Relaxed surfaces of LiCrRh2Fe2O8 (P43212)

Miller indices refer to the conventional cell with roughly a = 8.4 Å, c = 8.4 Å. A slab's termination, or an adsorbate's site, needn't be the most stable one. Unless it was free, the lattice is the bulk crystal's, which may come from another functional.

A (100) slab (8 Cr, 16 Fe, 8 Li, 64 O and 16 Rh atoms, net moment 60 μB), relaxed in r2SCAN+U:
112
Lattice="8.3501 0 0 0 8.3825 0 0 0 31.0674" pbc="T T F"
Fe 4.75 1.74 7.688
O 7.292 1.974 8.124
O 4.998 3.762 8.063
Rh 7.325 8.271 8.139
O 0.996 8.372 8.118
Rh 1.004 2.008 8.231
O 2.961 2.235 8.161
O 3.175 6.008 8.23
O 1.229 3.983 8.338
Li 5.112 6.367 8.253
O 5.275 8.378 8.283
Cr 3.179 4.195 8.405
O 7.19 6.408 8.375
Fe 2.121 7.251 9.166
Fe 6.351 3.136 9.293
O 1.039 2.137 10.19
Li 3.117 2.033 10.321
O 3.125 4.126 10.271
Rh 1.078 4.156 10.319
O 7.417 4.269 10.338
Rh 7.269 6.282 10.324
O 5.253 6.381 10.329
O 3.204 8.35 10.307
Cr 5.168 8.375 10.267
O 5.236 1.975 10.369
O 0.991 6.203 10.405
O 7.138 8.312 10.412
Fe 8.325 1.026 11.378
Fe 4.192 5.247 11.396
O 5.13 0.059 12.295
Rh 3.081 0.008 12.36
O 3.187 2.027 12.363
Rh 5.23 2.107 12.375
Li 7.319 4.206 12.429
O 1.056 4.309 12.359
Cr 0.981 6.28 12.443
O 7.395 6.264 12.406
O 1.071 8.26 12.384
O 7.268 2.113 12.503
O 5.247 4.125 12.492
O 3.012 6.347 12.458
Fe 2.084 3.149 13.44
Fe 6.249 7.335 13.449
Cr 7.341 2.098 14.448
O 5.318 2.162 14.444
O 1.058 6.288 14.393
O 3.09 8.322 14.397
O 7.274 0.118 14.533
O 0.939 2.094 14.509
O 7.254 4.075 14.524
Rh 5.242 4.21 14.524
O 5.128 6.226 14.517
Rh 3.093 6.306 14.52
Li 1.019 8.376 14.477
O 3.18 4.258 14.597
Fe 4.156 1.042 15.522
Fe 8.331 5.245 15.546
O 7.355 2.029 16.471
Rh 1.067 2.077 16.543
O 3.078 2.212 16.543
O 3.099 6.169 16.535
Rh 7.268 8.363 16.548
O 0.953 0.061 16.55
O 1.143 4.125 16.624
Cr 3.166 4.189 16.62
O 5.114 4.193 16.559
Li 5.194 6.293 16.591
O 5.233 -0.001 16.674
O 7.265 6.347 16.671
Fe 6.259 3.138 17.627
Fe 2.074 7.335 17.618
Cr 5.156 0.007 18.625
Li 3.144 2.081 18.638
O 1.072 2.162 18.576
O 3.093 4.173 18.564
O 7.187 8.322 18.61
O 3.22 0.023 18.662
O 5.231 1.978 18.709
Rh 1.055 4.179 18.692
O 7.362 4.259 18.705
Rh 7.257 6.279 18.708
O 5.246 6.409 18.683
O 0.955 6.228 18.772
Fe 0.017 1.04 19.671
Fe 4.15 5.261 19.689
Rh 3.093 0.005 20.744
O 5.166 0.084 20.663
O 3.242 2.018 20.73
Rh 5.253 2.131 20.748
O 1.061 4.312 20.698
Li 7.292 4.253 20.746
O 2.963 6.357 20.656
O 1.078 8.288 20.738
O 7.3 2.161 20.796
Cr 0.993 6.295 20.801
O 7.379 6.319 20.761
O 5.214 4.15 20.878
Fe 2.176 3.151 21.775
Fe 6.296 7.419 21.901
Cr 7.354 2.092 22.662
O 5.404 2.304 22.73
O 3.015 8.261 22.692
O 7.35 0.279 22.837
Rh 5.179 4.278 22.836
O 1.1 6.291 22.785
Li 0.937 8.303 22.814
O 7.136 4.052 22.906
O 3.117 4.312 22.943
O 5.171 6.298 22.95
Rh 3.15 6.398 22.929
O 0.823 2.524 23.005
Fe 0.575 4.547 23.38

A (100) slab (8 Cr, 16 Fe, 8 Li, 64 O and 16 Rh atoms, net moment 54 μB), relaxed in r2SCAN+U with the first 54 atoms held:
112
Lattice="8.3501 0 0 0 8.3825 0 0 0 30.1229" pbc="T T F"
Fe 4.184 5.242 11.372
O 5.161 0.067 12.29
Rh 3.098 0.019 12.373
O 3.214 2.035 12.371
Rh 5.248 2.115 12.369
Li 7.32 4.191 12.416
O 1.065 4.307 12.362
O 7.397 6.287 12.381
O 1.084 8.267 12.381
O 7.285 2.095 12.493
O 5.25 4.131 12.485
Cr 0.994 6.287 12.453
O 3.018 6.354 12.461
Fe 2.101 3.147 13.437
Fe 6.249 7.338 13.455
Cr 7.357 2.096 14.44
O 5.332 2.162 14.432
O 1.065 6.287 14.399
O 3.1 8.322 14.407
Li 1.03 0 14.476
O 7.285 0.116 14.531
O 0.953 2.096 14.511
O 7.266 4.075 14.511
Rh 5.252 4.211 14.52
O 5.136 6.227 14.521
Rh 3.102 6.306 14.523
O 3.19 4.258 14.603
Fe 4.166 1.051 15.52
Fe 8.341 5.236 15.547
O 0.961 0.06 16.546
O 7.365 2.029 16.465
Rh 1.077 2.076 16.548
O 3.11 6.171 16.537
Rh 7.277 8.363 16.544
O 3.091 2.212 16.556
O 1.157 4.125 16.636
Cr 3.182 4.191 16.628
O 5.128 4.191 16.556
Li 5.205 6.287 16.591
O 5.24 0 16.668
O 7.275 6.347 16.66
Fe 6.276 3.14 17.63
Fe 2.074 7.331 17.612
Cr 5.169 0 18.615
O 1.075 2.156 18.582
O 3.11 4.192 18.574
O 7.194 8.316 18.607
O 3.222 0 18.686
O 5.24 1.98 18.706
Li 3.145 2.096 18.651
Rh 1.073 4.172 18.698
O 7.389 4.251 18.696
Rh 7.273 6.268 18.695
O 5.259 6.403 18.686
Fe 4.753 1.775 7.662
Fe 0.714 5.84 7.713
O 7.195 2.065 7.995
O 1.027 8.249 8.01
Rh 7.341 0.043 8.097
Rh 0.916 1.933 8.059
O 2.924 2.182 8.055
O 4.984 3.862 8.077
O 2.756 6.002 8.052
Li 5.249 6.234 8.241
O 5.309 0.015 8.256
O 1.057 3.975 8.264
O 7.291 6.398 8.253
Cr 3.095 4.098 8.351
Fe 6.318 3.176 9.284
Fe 2.148 7.35 9.272
Cr 5.216 0.01 10.244
O 3.095 4.151 10.231
O 3.258 0.025 10.329
Li 3.045 2.048 10.344
O 1.023 2.138 10.276
Rh 1.048 4.138 10.342
Rh 7.278 6.297 10.328
O 5.24 6.379 10.264
O 7.198 8.325 10.318
O 5.254 1.985 10.357
O 7.385 4.281 10.361
O 0.994 6.228 10.435
Fe 8.347 1.037 11.377
O 0.981 6.213 18.761
Fe 0.035 1.023 19.663
Fe 4.191 5.241 19.714
Rh 3.097 0.021 20.745
O 5.161 0.064 20.654
O 3.227 2.026 20.724
Rh 5.222 2.103 20.736
O 7.267 2.138 20.747
O 1.046 4.315 20.709
O 1.093 8.254 20.688
Li 7.351 4.255 20.804
Cr 0.954 6.286 20.846
O 3.027 6.34 20.82
O 7.37 6.314 20.758
O 5.261 4.125 20.858
Fe 2.104 3.178 21.847
Fe 6.268 7.385 21.94
Cr 7.46 2.061 22.573
O 0.897 2.05 22.69
O 5.318 2.215 22.664
O 1.178 6.337 22.684
O 3.113 8.234 22.678
Li 0.988 0.044 22.79
Rh 5.243 4.149 22.827
Rh 3.096 6.331 22.793
O 7.27 0.282 22.865
O 3.227 4.304 22.861
O 5.155 6.189 22.881
O 7.161 3.765 22.987

A (001) slab (8 Cr, 16 Fe, 8 Li, 64 O and 16 Rh atoms, net moment 56 μB), relaxed in r2SCAN+U:
112
Lattice="8.3501 0 0 0 8.3501 0 0 0 31.1118" pbc="T T F"
Fe 4.818 1.591 7.679
O 6.822 1.194 7.994
O 5.272 3.396 8.092
O 5.13 7.21 8.14
O 3.123 0.922 8.239
Li 1.138 1.12 8.244
O 0.87 3.04 8.208
Rh 7.278 3.135 8.243
O 3.206 5.211 8.197
Rh 3.055 7.229 8.159
O 7.111 5.102 8.352
Cr 5.116 5.287 8.358
O 1.185 7.415 8.408
Fe 2.029 4.119 9.2
Fe 6.245 8.242 9.276
O 7.216 3.206 10.203
O 5.246 5.264 10.24
O 1.06 0.953 10.327
Rh 3.107 1.064 10.29
Li 5.156 3.177 10.348
Rh 7.267 5.246 10.32
Cr 1.028 7.344 10.278
O 7.433 7.259 10.337
O 3.042 7.37 10.347
O 5.136 1.045 10.388
O 3.11 3.09 10.406
O 0.977 5.323 10.361
Fe 8.339 2.098 11.352
Fe 4.16 6.311 11.432
O 3.189 1.163 12.341
O 1.058 7.264 12.314
Rh 5.252 1.085 12.397
O 5.126 3.127 12.395
Cr 3.173 3.183 12.396
O 3.096 5.125 12.433
O 7.387 5.249 12.361
Rh 1.066 5.254 12.42
Li 7.346 7.324 12.422
O 7.266 1.086 12.521
O 1.145 3.187 12.461
O 5.276 7.41 12.495
Fe 6.269 4.198 13.47
Fe 2.098 8.342 13.454
O 3.088 3.11 14.382
O 1.072 5.143 14.436
O 5.336 1.005 14.451
Cr 7.36 1.007 14.507
O 0.955 1.073 14.506
Rh 1.075 3.11 14.516
Li 3.139 5.209 14.511
Rh 5.254 7.292 14.503
O 7.29 7.413 14.516
O 7.364 3.03 14.564
O 5.235 5.277 14.627
O 3.217 7.29 14.578
Fe 4.158 2.083 15.555
Fe 0.017 6.258 15.557
O 7.291 1.102 16.484
O 0.958 3.115 16.534
O 5.161 7.205 16.548
Li 1.036 1.034 16.601
Rh 7.271 3.117 16.609
O 5.236 3.238 16.596
O 3.22 5.248 16.606
Cr 5.165 5.182 16.604
Rh 3.1 7.285 16.596
O 3.103 0.968 16.676
O 7.189 5.18 16.661
O 1.087 7.285 16.73
Fe 6.256 0.023 17.642
Fe 2.077 4.167 17.658
O 7.249 3.235 18.617
O 5.259 5.261 18.591
O 1.079 0.95 18.679
Rh 3.109 1.079 18.692
Li 5.179 3.149 18.69
Rh 7.274 5.261 18.715
O 7.399 7.302 18.717
Cr 1.002 7.358 18.716
O 3.03 7.362 18.651
O 5.138 1.074 18.75
O 3.117 3.089 18.798
O 0.986 5.338 18.771
Fe 0.015 2.136 19.68
Fe 4.186 6.273 19.76
O 7.389 5.22 20.724
O 1.066 7.265 20.705
O 3.198 1.148 20.751
Rh 5.258 1.071 20.792
O 5.092 3.084 20.775
O 1.133 3.195 20.764
Cr 3.147 3.169 20.834
O 3.115 5.128 20.785
Rh 1.068 5.239 20.822
Li 7.369 7.352 20.764
O 7.28 1.089 20.872
O 5.309 7.381 20.909
Fe 6.28 4.067 21.836
Fe 2.146 8.294 21.912
O 2.99 3.24 22.704
O 5.414 0.927 22.759
Cr 7.409 1.111 22.754
O 0.969 1.036 22.915
O 1.052 5.097 22.873
Li 3.037 5.295 22.868
O 3.305 7.215 22.903
Rh 5.248 7.31 22.869
O 7.395 3.035 22.972
Rh 1.121 3.054 22.953
O 7.253 7.571 23.02
O 5.703 5.369 23.118
Fe 7.707 5.766 23.433

A (101) slab (8 Cr, 16 Fe, 8 Li, 64 O and 16 Rh atoms, net moment 48 μB), relaxed in r2SCAN+U:
112
Lattice="8.3501 0 0 0 11.8318 0 0 0 26.1917" pbc="T T F"
O 7.137 2.092 7.394
Li 5.253 2.199 7.375
O 6.536 10.809 7.432
O 7.182 5.312 7.488
O 7.451 8.283 7.458
Li 8.266 9.988 7.468
Rh 5.745 9.043 7.841
O 3.817 9.373 7.795
Cr 7.552 6.727 8.496
O 5.449 7.02 8.506
Rh 7.075 0.578 8.641
Rh 7.306 3.672 8.578
O 0.755 0.515 8.669
O 5.25 3.598 8.672
O 0.946 3.804 8.69
O 1.106 6.77 8.697
Fe 2.288 8.322 8.681
Fe 4.077 11.054 8.695
O 5.074 0.849 8.76
O 1.171 9.71 8.8
Fe 4.531 5.349 8.931
Fe 1.706 2.097 9.072
O 7.175 2.158 9.992
Rh 1.125 5.234 10.042
O 7.417 5.196 9.955
Cr 5.133 2.276 10.121
O 7.32 7.815 10.138
Cr 0.935 11.036 10.112
O 3.196 2.24 10.244
O 3.134 5.323 10.23
Rh 5.387 8.136 10.16
O 7.326 11.077 10.155
O 3.317 8.143 10.299
O 2.955 11.158 10.284
O 1.08 0.706 11.525
O 1.069 3.85 11.546
O 5.143 0.911 11.621
Fe 0.006 2.254 11.552
O 5.272 3.627 11.569
Li 3.168 3.766 11.614
Fe 6.322 5.21 11.56
O 1.217 6.596 11.588
O 5.166 6.717 11.642
Fe 0.052 8.153 11.62
O 5.165 9.564 11.626
O 1.105 9.708 11.581
Rh 3.083 0.811 11.658
Cr 3.225 6.657 11.672
Rh 3.139 9.642 11.668
Fe 6.233 11.118 11.657
O 3.146 8.131 12.993
O 3.128 11.139 13.012
O 3.236 2.25 13.079
O 7.301 2.208 13.132
Rh 5.265 2.312 13.113
Rh 1.09 5.18 13.079
O 7.411 5.243 13.113
O 3.126 5.284 13.06
Li 5.21 8.186 13.136
Li 1.035 11.138 13.056
O 7.303 8.185 13.18
O 7.321 11.193 13.198
Cr 7.4 0.835 14.52
Rh 7.258 6.681 14.534
Fe 2.058 8.206 14.535
Rh 7.314 9.682 14.524
O 0.991 0.775 14.55
O 5.392 0.896 14.604
Fe 2.146 2.282 14.632
O 5.244 3.642 14.646
Li 7.343 3.726 14.577
O 1.097 3.865 14.622
Fe 4.181 5.238 14.64
O 0.968 6.581 14.57
O 5.28 9.616 14.611
O 0.99 9.76 14.566
Fe 4.227 11.171 14.572
O 5.255 6.786 14.666
O 7.371 5.252 15.947
O 7.13 8.166 15.907
O 7.492 11.181 15.893
O 7.309 2.169 15.962
O 3.151 8.247 16.037
Rh 1.212 11.188 16.032
Rh 5.3 2.258 16.15
Cr 0.958 5.216 16.071
Cr 5.11 8.288 16.08
O 3.145 11.509 16.053
O 3.242 2.296 16.237
O 3 5.334 16.2
Fe 5.881 5.395 17.12
Fe 0.356 2.143 17.261
O 0.899 6.643 17.431
O 5.346 9.614 17.391
O 5.281 0.722 17.495
O 5.121 3.688 17.502
O 1.075 3.894 17.52
O 4.93 6.977 17.523
Fe 8.252 8.27 17.497
Fe 6.463 11.002 17.511
Rh 3.131 3.82 17.614
Rh 2.9 6.914 17.551
O 1.274 0.472 17.685
Cr 3.377 0.765 17.696
O 7.992 9.951 18.397
Rh 1.57 10.281 18.35
O 3.007 2.18 18.703
Li 4.091 9.335 18.724
O 3.276 11.041 18.734
Li 1.078 5.293 18.816
O 2.962 5.4 18.797
O 2.361 8.515 18.76

A (101) slab (8 Cr, 16 Fe, 8 Li, 64 O and 16 Rh atoms, net moment 51.8 μB), relaxed in r2SCAN+U:
112
Lattice="8.3501 0 0 0 11.8318 0 0 0 26.1917" pbc="T T F"
O 7.121 2.083 7.375
Li 5.251 2.186 7.357
O 7.455 8.248 7.445
Li 8.266 9.949 7.447
O 6.538 10.781 7.412
O 7.219 5.28 7.481
Rh 5.752 9.005 7.832
O 3.822 9.338 7.783
Cr 7.573 6.693 8.495
O 5.463 6.992 8.508
O 0.778 0.464 8.588
Rh 7.072 0.542 8.61
Rh 7.297 3.639 8.569
O 5.244 3.586 8.654
O 1.119 6.735 8.665
Fe 2.297 8.28 8.665
Fe 4.108 11.013 8.684
O 5.08 0.829 8.751
O 0.948 3.648 8.78
O 1.168 9.664 8.787
Fe 4.526 5.335 8.926
Fe 1.59 1.972 9.307
O 7.186 2.131 9.986
O 7.417 5.162 9.961
Cr 5.151 2.263 10.102
Rh 1.125 5.214 10.05
O 7.328 7.795 10.142
Cr 0.941 10.998 10.066
O 7.338 11.048 10.131
O 3.225 2.247 10.185
O 3.133 5.326 10.226
Rh 5.394 8.12 10.156
O 3.323 8.142 10.291
O 2.962 11.149 10.258
O 1.093 0.885 11.254
Rh 3.097 0.819 11.62
O 5.154 0.895 11.622
Fe 8.248 2.33 11.612
O 5.294 3.614 11.557
O 1.049 3.847 11.563
Li 3.176 3.774 11.592
Fe 6.327 5.217 11.569
O 1.203 6.599 11.578
Fe 0.042 8.161 11.63
O 5.17 9.562 11.615
O 1.09 9.736 11.578
Fe 6.252 11.105 11.641
Cr 3.215 6.67 11.652
O 5.16 6.715 11.666
Rh 3.136 9.645 11.659
O 3.227 2.257 13.05
O 3.105 5.271 13
O 3.155 8.128 12.999
O 3.103 11.153 13.003
Rh 5.253 2.303 13.112
Rh 1.078 5.189 13.08
O 7.402 5.235 13.142
Li 5.236 8.24 13.092
Li 1.061 11.083 13.1
O 7.28 2.221 13.192
O 7.278 8.171 13.189
O 7.33 11.196 13.193
O 0.985 0.777 14.525
Cr 7.39 0.822 14.539
Rh 7.312 9.679 14.533
O 5.378 0.893 14.614
Fe 2.152 2.275 14.623
O 5.225 3.645 14.629
Li 7.351 3.718 14.6
O 1.119 3.878 14.635
Fe 4.073 5.162 14.58
O 0.979 6.597 14.57
Rh 7.272 6.673 14.572
Fe 2.077 8.219 14.55
O 5.266 9.588 14.614
O 0.995 9.762 14.577
Fe 4.217 11.163 14.562
O 5.268 6.607 14.938
O 7.137 8.175 15.934
O 7.498 11.182 15.901
O 7.309 2.167 15.966
O 7.4 5.245 16.007
Rh 1.219 11.204 16.036
Rh 5.301 2.278 16.141
Cr 0.975 5.229 16.09
O 3.163 8.276 16.061
Cr 5.116 8.326 16.126
O 3.153 11.529 16.05
O 3.242 2.331 16.231
O 3.011 5.361 16.205
Fe 5.765 5.52 16.885
Fe 0.351 2.157 17.265
O 5.123 3.844 17.412
O 0.905 6.663 17.441
O 5.343 9.66 17.405
O 5.294 0.757 17.527
O 1.069 3.906 17.538
Fe 8.283 8.311 17.508
Fe 6.472 11.043 17.526
Rh 3.122 3.853 17.623
Rh 2.897 6.95 17.582
O 4.953 7.028 17.604
O 1.288 0.5 17.683
Cr 3.398 0.799 17.697
O 7.997 9.986 18.409
Rh 1.577 10.319 18.36
O 3.044 2.212 18.71
Li 4.091 9.375 18.745
O 3.28 11.076 18.747
Li 1.076 5.306 18.834
O 2.946 5.409 18.817
O 2.363 8.543 18.78

A (102) slab (12 Cr, 24 Fe, 12 Li, 96 O and 24 Rh atoms, net moment 72.1 μB), relaxed in r2SCAN+U with the first 58 atoms held:
168
Lattice="8.3501 0 0 0 18.686 0 0 0 26.5472" pbc="T T F"
Fe 4.184 7.966 11.41
Fe 0.009 17.33 11.392
O 7.266 4.637 11.775
O 3.1 14.098 11.778
O 5.24 18.634 11.784
Li 3.145 0.048 11.863
O 1.075 0.137 11.885
Rh 5.252 4.69 11.899
O 0.986 9.248 11.86
Rh 7.273 9.344 11.865
Li 1.03 14.063 11.863
O 3.19 4.637 11.979
O 5.259 9.412 11.982
O 7.285 14.066 11.991
Fe 6.276 1.43 12.338
Fe 2.074 10.788 12.33
O 3.214 16.857 12.738
O 1.157 2.76 12.772
Cr 3.182 2.797 12.828
O 5.128 2.861 12.796
Cr 0.994 7.469 12.828
O 7.397 7.532 12.796
O 5.24 12.104 12.846
O 0.961 12.24 12.845
Rh 7.277 12.206 12.773
O 7.285 16.775 12.846
Rh 5.248 16.895 12.808
O 3.018 7.491 12.891
Fe 8.341 4.231 13.277
Fe 4.166 13.602 13.271
Rh 1.073 0.938 13.74
O 3.11 1.058 13.701
O 5.136 5.593 13.702
O 1.065 5.729 13.701
O 7.194 10.341 13.656
Cr 5.169 10.364 13.719
Cr 7.357 15.036 13.719
O 7.389 0.976 13.81
Rh 3.102 5.627 13.774
O 3.222 10.3 13.751
O 0.953 14.972 13.752
O 5.332 15.073 13.775
Fe 6.249 7.044 14.217
Fe 2.101 16.403 14.209
O 3.11 3.766 14.556
O 1.084 8.42 14.565
Rh 1.077 13.143 14.648
O 7.365 13.196 14.568
Li 5.205 3.77 14.684
Rh 3.098 8.489 14.682
O 5.161 8.584 14.687
O 5.25 17.695 14.662
Li 7.32 17.784 14.684
O 7.275 3.735 14.769
O 3.091 13.196 14.772
O 1.065 17.885 14.764
Fe 0.009 9.867 15.137
Fe 4.184 0.503 15.156
O 5.343 13.781 7.113
Li 7.151 13.774 7.425
O 7.461 18.645 7.408
Fe 4.466 15.223 7.915
O 5.125 7.308 7.99
Rh 7.309 16.88 7.995
O 7.257 12.031 8.091
Rh 5.293 12.143 8.147
O 0.967 16.566 8.052
Li 0.873 2.848 8.239
O 5.364 16.843 8.237
O 3.281 12.044 8.282
O 7.343 2.851 8.374
Li 3.312 7.293 8.376
Fe 6.017 8.685 8.833
O 7.433 14.955 8.937
Fe 1.834 18.074 8.855
Rh 7.325 0.965 9.013
O 1.019 1.12 9.04
O 3.188 5.568 8.99
O 1.204 10.162 9.016
O 5.043 10.311 8.993
O 5.357 0.804 9.083
Rh 5.183 5.677 9.056
O 2.994 14.915 9.15
O 7.171 5.509 9.186
Cr 3.127 10.342 9.191
Cr 1.001 15.009 9.168
Fe 0.044 11.611 9.486
Fe 4.396 2.231 9.818
Cr 7.34 3.903 9.878
Rh 1.04 8.37 9.901
O 3.089 8.481 9.899
O 5.164 13.003 9.909
O 1.092 13.172 9.885
Cr 5.217 17.801 9.948
O 0.951 3.762 9.956
O 5.353 3.884 10.046
Rh 3.115 13.065 10.004
O 3.285 17.737 10.026
O 7.226 17.803 9.989
O 7.446 8.45 10.074
Fe 2.12 5.178 10.43
Fe 6.299 14.502 10.418
O 7.34 2.019 10.822
O 3.153 11.224 10.842
Rh 1.046 1.936 10.895
O 5.236 6.44 10.874
Li 5.251 11.217 10.931
O 1.098 15.847 10.854
Rh 3.121 15.934 10.944
O 5.183 16.007 10.943
Li 7.368 6.517 10.959
O 1.081 6.678 10.991
O 7.288 11.185 11.021
O 3.032 1.949 11.074
O 3.119 6.642 15.516
O 5.256 11.145 15.518
O 7.206 15.879 15.472
O 0.992 1.812 15.599
Rh 7.286 1.897 15.609
Li 1.077 6.615 15.619
Li 3.206 11.277 15.628
O 5.27 1.983 15.708
O 7.325 6.574 15.689
O 1.063 11.394 15.667
O 3.159 15.808 15.725
Rh 5.217 15.888 15.651
Fe 2.115 3.316 16.116
Fe 6.284 12.631 16.105
O 3.038 0.006 16.545
O 7.445 0.094 16.515
Rh 7.283 4.748 16.547
O 7.296 9.233 16.531
O 3.278 9.408 16.451
Rh 5.302 9.364 16.516
O 1.163 13.919 16.522
Cr 1.029 0.021 16.594
O 5.258 4.642 16.647
O 0.98 4.816 16.635
O 5.111 14.055 16.581
Cr 3.144 13.918 16.67
Fe 0.205 15.575 16.742
Fe 4.206 6.187 17.062
Cr 5.129 2.829 17.402
O 7.149 2.9 17.41
Cr 7.322 7.461 17.352
O 2.967 12.325 17.361
O 3.229 2.804 17.519
O 0.9 7.461 17.531
O 5.401 7.611 17.472
Rh 0.957 12.091 17.512
O 7.413 12.332 17.502
O 5.177 16.7 17.502
Rh 3.131 16.862 17.536
O 1.163 17.015 17.461
Fe 1.868 9.071 17.674
Fe 5.99 18.435 17.686
O 3.16 14.974 18.159
O 1.163 0.983 18.306
O 7.462 5.769 18.268
Li 5.045 14.965 18.307
Rh 1.16 5.632 18.413
O 3.018 5.916 18.424
Rh 3.11 0.963 18.53
O 5.112 1.246 18.48
O 1.144 10.559 18.508
Fe 0.279 2.59 18.64
O 3.289 17.877 19.125
O 0.996 4.095 19.417
